Relaxed structures from a DFT study of the reaction O-H* + Hf(NEtMe)4 → O-Hf(NEtMe)3* + HNEtMe (first ligand exchange) on Si(100)-(2×1), with one OH and one H on each dimer, and every OH on the same side of the row

They can include metastable forms and reference structures, such as a clean host or a free molecule. Learned potentials proposed many of the starting structures, and made any amorphous part.

A slab (C9H47HfN3O4Si56), relaxed in r2SCAN+rVV10 with the first 32 atoms held:
120
Lattice="10.8715 0 0 0 10.8715 0 0 0 32.5" pbc="T T F"
H 0.806 0.806 6.006
H 6.239 0.804 6
H 1.912 1.912 6.006
H 7.35 1.914 6
H 3.524 3.524 6.006
H 8.957 3.522 6
H 4.63 4.63 6.006
H 10.068 4.632 6
H 0.804 6.239 6
H 6.242 6.242 6.006
H 7.348 7.348 6.006
H 1.914 7.35 6
H 3.522 8.957 6
H 8.959 8.959 6.006
H 4.632 10.068 6
H 10.066 10.066 6.006
Si 0 0 6.928
Si 5.436 0 6.928
Si 2.718 2.718 6.928
Si 8.154 2.718 6.928
Si 0 5.436 6.928
Si 5.436 5.436 6.928
Si 2.718 8.154 6.928
Si 8.154 8.154 6.928
Si 4.077 1.359 8.287
Si 9.513 1.359 8.287
Si 1.359 4.077 8.287
Si 6.795 4.077 8.287
Si 4.077 6.795 8.287
Si 9.513 6.795 8.287
Si 1.359 9.513 8.287
Si 6.795 9.513 8.287
Si 8.13 0.021 9.645
Si 5.464 2.691 9.643
Si 10.852 2.74 9.644
Si 8.176 5.413 9.642
Si 2.694 5.458 9.641
Si 0.018 8.14 9.648
Si 5.413 8.181 9.642
Si 2.737 10.85 9.646
Si 1.354 1.356 10.929
Si 4.079 4.074 10.91
Si 6.796 6.8 10.914
Si 9.505 9.518 10.936
Si 6.797 1.351 11.085
Si 9.513 4.073 11.076
Si 1.362 6.801 11.074
Si 4.079 9.518 11.08
Si 2.747 2.696 12.233
Si 5.437 5.437 12.221
Si 10.86 0.008 12.262
Si 8.155 8.14 12.252
Si 8.166 2.703 12.477
Si 0.007 5.436 12.462
Si 2.724 8.157 12.475
Si 5.445 10.857 12.491
Si 4.022 1.419 13.748
Si 1.444 3.999 13.681
Si 6.732 4.145 13.685
Si 4.156 6.724 13.718
Si 9.459 6.855 13.73
Si 6.861 9.416 13.745
Si 1.291 9.585 13.721
Si 9.573 1.288 13.776
Si 2.203 0.508 14.939
Si 0.513 2.248 14.947
Si 4.95 3.245 14.917
Si 3.213 4.929 14.92
Si 7.663 5.911 14.917
Si 10.376 8.658 14.937
Si 5.938 7.61 14.985
Si 8.635 10.351 14.99
H 2.538 0.107 16.337
H 5.365 2.95 16.323
H 8.027 5.475 16.3
H 10.775 8.281 16.331
O 0.107 2.767 16.478
O 2.676 5.295 16.46
O 5.406 7.902 16.526
O 8.164 10.683 16.518
H 0.635 3.508 16.796
H 3.214 5.939 16.933
H 6.058 8.166 17.227
H 5.119 10.505 17.16
H 4.503 1.285 17.261
C 4.821 0.427 17.864
H 8.99 8.306 17.93
H 8.069 6.809 18.02
H 0.422 10.637 18.08
H 9.647 1.612 18.343
H 3.94 0.048 18.401
Hf 7.511 10.497 18.366
C 8.27 7.751 18.545
H 1.187 1.276 18.574
N 5.902 0.776 18.774
N 7.043 8.524 18.757
C 0.506 0.487 18.897
H 4.271 8.621 18.922
H 5.152 2.701 19.087
C 10.009 1.073 19.226
H 5.936 6.804 19.21
H 8.768 7.511 19.495
N 9.014 0.079 19.615
C 6.134 7.8 19.637
C 5.506 1.838 19.675
H 0.953 10.854 19.756
C 4.82 8.522 19.86
H 10.106 1.823 20.027
H 7.478 2.646 20.031
H 4.638 1.508 20.271
H 4.985 9.523 20.265
C 6.623 2.276 20.601
H 6.632 7.619 20.603
H 4.199 7.963 20.562
H 10.187 9.761 20.936
C 9.255 10.339 20.905
H 6.97 1.446 21.22
H 8.439 9.655 21.159
H 6.278 3.076 21.259
H 9.31 0.227 21.698

A slab (C9H47HfN3O4Si56), relaxed in r2SCAN+rVV10 with the first 32 atoms held:
120
Lattice="10.8715 0 0 0 10.8715 0 0 0 32.5" pbc="T T F"
H 0.806 0.806 6.005
H 6.239 0.804 6
H 1.912 1.912 6.005
H 7.35 1.914 6
H 3.524 3.524 6.005
H 8.957 3.522 6
H 4.63 4.63 6.005
H 10.068 4.632 6
H 0.804 6.239 6
H 6.242 6.242 6.005
H 7.348 7.348 6.005
H 1.914 7.35 6
H 3.522 8.957 6
H 8.959 8.959 6.005
H 4.632 10.068 6
H 10.066 10.066 6.005
Si 0 0 6.928
Si 5.436 0 6.928
Si 2.718 2.718 6.928
Si 8.154 2.718 6.928
Si 0 5.436 6.928
Si 5.436 5.436 6.928
Si 2.718 8.154 6.928
Si 8.154 8.154 6.928
Si 4.077 1.359 8.287
Si 9.513 1.359 8.287
Si 1.359 4.077 8.287
Si 6.795 4.077 8.287
Si 4.077 6.795 8.287
Si 9.513 6.795 8.287
Si 1.359 9.513 8.287
Si 6.795 9.513 8.287
Si 8.131 0.022 9.643
Si 5.459 2.695 9.641
Si 10.847 2.74 9.645
Si 8.177 5.412 9.644
Si 2.696 5.459 9.642
Si 0.021 8.133 9.64
Si 5.415 8.175 9.644
Si 2.736 10.854 9.647
Si 1.349 1.36 10.931
Si 4.079 4.077 10.917
Si 6.798 6.794 10.922
Si 9.511 9.51 10.92
Si 6.796 1.361 11.078
Si 9.511 4.073 11.084
Si 1.358 6.796 11.074
Si 4.08 9.517 11.076
Si 2.725 2.717 12.238
Si 5.451 5.422 12.239
Si 8.166 8.143 12.244
Si 10.865 10.859 12.25
Si 8.157 2.706 12.486
Si 0.004 5.434 12.473
Si 2.722 8.154 12.466
Si 5.446 10.868 12.476
Si 9.572 1.27 13.745
Si 4.01 1.423 13.719
Si 1.437 4.016 13.719
Si 6.73 4.135 13.737
Si 4.153 6.723 13.704
Si 9.454 6.856 13.733
Si 6.883 9.442 13.724
Si 1.294 9.571 13.725
Si 2.212 0.503 14.923
Si 0.506 2.222 14.922
Si 4.91 3.228 14.927
Si 3.218 4.952 14.944
Si 7.648 5.943 14.935
Si 5.933 7.653 14.932
Si 10.382 8.647 14.947
Si 8.653 10.345 15.002
H 2.572 0.137 16.329
H 5.226 2.862 16.34
H 7.999 5.591 16.348
H 10.763 8.264 16.344
O 0.073 2.658 16.436
O 2.788 5.397 16.493
O 5.416 8.043 16.472
O 8.128 10.619 16.542
H 7.982 2.948 16.885
H 3.326 6.105 16.865
H 5.979 8.673 16.935
H 8.539 0.44 17.122
H 6.815 1.818 17.545
H 9.913 5.027 17.628
C 7.62 2.512 17.826
H 0.569 5.828 17.942
H 6.292 4.18 18.166
Hf 10.695 2.374 18.339
N 8.722 1.746 18.419
C 10.574 5.364 18.439
H 3.124 0.768 18.486
H 1.586 9.846 18.527
H 9.475 7.213 18.612
C 7.055 3.617 18.709
H 2.573 2.42 18.777
H 10.759 10.117 18.873
N 1.081 0.947 19.021
H 7.842 4.311 19.009
C 2.468 1.381 19.12
N 0.144 4.189 19.19
C 0.899 10.387 19.198
H 7.53 0.232 19.298
C 9.844 6.417 19.265
C 8.303 0.962 19.578
H 6.59 3.217 19.612
H 8.995 5.988 19.801
H 1.899 5.123 19.92
H 9.149 0.397 19.983
H 10.508 6.878 19.999
H 2.854 1.347 20.146
C 1.057 4.505 20.27
H 7.905 1.58 20.391
C 1.114 9.908 20.631
H 1.47 3.589 20.699
H 0.931 8.835 20.708
H 2.137 10.091 20.963
H 0.566 5.047 21.088
H 0.437 10.424 21.315
